Relaxed structures: Fm-3m Rh(100) on Pbca PdS2(001)

4 cells of Rh(100) on 1 of PdS2(001), with [01-1] along [100]; the film is strained by +3.6% and +2.1% in the plane and −2.4% along its normal. The learned potential PET-MAD placed the film on the substrate, for up to three pairs of terminations. DFT then relaxed up to 6 Å on each side of the interface, with the rest of the substrate held and the rest of the film rigid, and the same atoms of each slab alone.

The slab of Pbca PdS2(001) alone (12 Pd and 24 S atoms), relaxed in r2SCAN+rVV10:
36
Lattice="5.4799 0 0 0 5.5589 0 0 0 33.6" pbc="T T F"
S 3.313 2.149 6.797
S 4.91 4.926 6.797
Pd 5.473 2.764 7.446
Pd 2.749 5.544 7.443
S 0.579 0.596 8.029
S 2.164 3.379 8.029
S 3.317 0.614 10.539
S 4.904 3.392 10.539
Pd 0 0 11.146
Pd 2.74 2.779 11.146
S 0.574 2.168 11.763
S 2.166 4.947 11.763
S 3.314 2.168 14.301
S 4.906 4.947 14.301
Pd 2.74 0 14.918
Pd 0 2.779 14.918
S 0.574 0.612 15.534
S 2.166 3.391 15.534
S 3.314 0.612 18.072
S 4.906 3.391 18.072
Pd 0 0 18.689
Pd 2.74 2.779 18.689
S 0.574 2.168 19.306
S 2.166 4.947 19.306
S 3.314 2.168 21.843
S 4.906 4.947 21.843
Pd 2.742 0.002 22.464
Pd 5.478 2.782 22.464
S 0.577 0.616 23.078
S 2.163 3.396 23.078
S 3.319 0.62 25.583
S 4.908 3.399 25.583
Pd 0.017 0.009 26.162
Pd 2.729 2.789 26.162
S 0.58 2.166 26.824
S 2.167 4.947 26.824

The strained slab of Fm-3m Rh(100) alone (28 Rh atoms), relaxed in r2SCAN+rVV10:
28
Lattice="5.4799 0 0 0 5.5589 0 0 0 24" pbc="T T F"
Rh 0.759 2.429 6.557
Rh 3.499 2.429 6.557
Rh 0.759 5.208 6.557
Rh 3.499 5.208 6.557
Rh 2.129 1.039 8.304
Rh 4.869 1.039 8.304
Rh 2.129 3.818 8.304
Rh 4.869 3.818 8.304
Rh 0.759 2.429 10.153
Rh 3.499 2.429 10.153
Rh 0.759 5.208 10.153
Rh 3.499 5.208 10.153
Rh 2.129 1.039 11.999
Rh 4.869 1.039 11.999
Rh 2.129 3.819 11.999
Rh 4.869 3.819 11.999
Rh 0.759 2.429 13.847
Rh 3.499 2.429 13.847
Rh 0.759 5.209 13.847
Rh 3.499 5.209 13.847
Rh 2.129 1.038 15.698
Rh 4.869 1.038 15.698
Rh 2.129 3.817 15.698
Rh 4.869 3.817 15.698
Rh 0.763 2.426 17.432
Rh 3.503 2.426 17.432
Rh 0.763 5.205 17.432
Rh 3.503 5.205 17.432
